Monoclinic Rb3RhCl2F4 from first principles

This crystal was derived from Rb3RhCl6 (P-3m1; itself a constructed crystal) by replacing 66.7% of the Cl by F in an ordered pattern.

How was it computed?
HSE06: hybrid DFT (our DFT code), gave the structure
r2SCAN: meta-GGA DFT (our DFT code), relaxed for itself
SevenNet-0: machine-learned potential, relaxed for itself
MS2: meta-GGA DFT (GPAW), at the HSE06 geometry

Computing times, on virtual CPUs of a shared AMD EPYC server
Method | k-points | One run
HSE06 (our DFT code) | 5×5×4 | 45 s on 4 CPUs
HSE06 (VASP) | 3×3×3 | not given
r2SCAN (our DFT code) | 5×5×4 | 65 s on 1 CPU
MS2 (GPAW) | 5×5×4 | not given
HLE17 (VASP) | 5×5×4 | not given
MN15 (VASP) | 3×3×2 | not given
SevenNet-0 | n/a | under 1 s on 1 CPU
One run is the wall time to compute the 10-atom cell from scratch, at fixed geometry with those k-points, plus any analysis of its bands, orbitals and charges, which differs between methods. Semilocal runs correct the energies, forces and stresses of HSE06 (VASP) for a coarse k-mesh, and a single run's time leaves them out.

The cell's proportions changed by 32% as it relaxed. A machine-learned potential finds that this structure, once disturbed, distorts and gains at least 11 meV per atom.

Where are the atoms?
The crystal is monoclinic, C2/m (No. 12), with a = 11.555 Å, b = 6.568 Å, c = 7.207 Å, β = 106.5°. Its sites are Cl 4i (0.1856, 0, 0.743); F 8j (0.0624, 0.210, 0.355); Rb 2a (0, 0, 0), 4i (0.3186, 0, 0.388); Rh 2c (0, 0, 1/2). Rh has 2 Cl at 2.35 and 4 F at 1.98 Å.

What is known of its stability?
At 0 K, PBEsol in our DFT code finds it unstable, with imaginary vibration at the zone centre (down to 41i cm⁻¹).

What does the calculation predict?
Method | Band gap (eV) | Formation energy (eV/atom) | Volume per atom (Å³)
HSE06 | 3.85 | −2.206 | 26.23
r2SCAN | 2.12 | −2.290 | 24.69
SevenNet-0 | n/a | −2.035 | 26.09
MS2 | 2.54 | n/a | n/a

In HSE06 the gap is indirect. MN15 typically makes a semiconductor's gap 1.1 eV too wide. The hybrid MN15 in the program VASP disagrees on the band gap, giving 6.14 eV.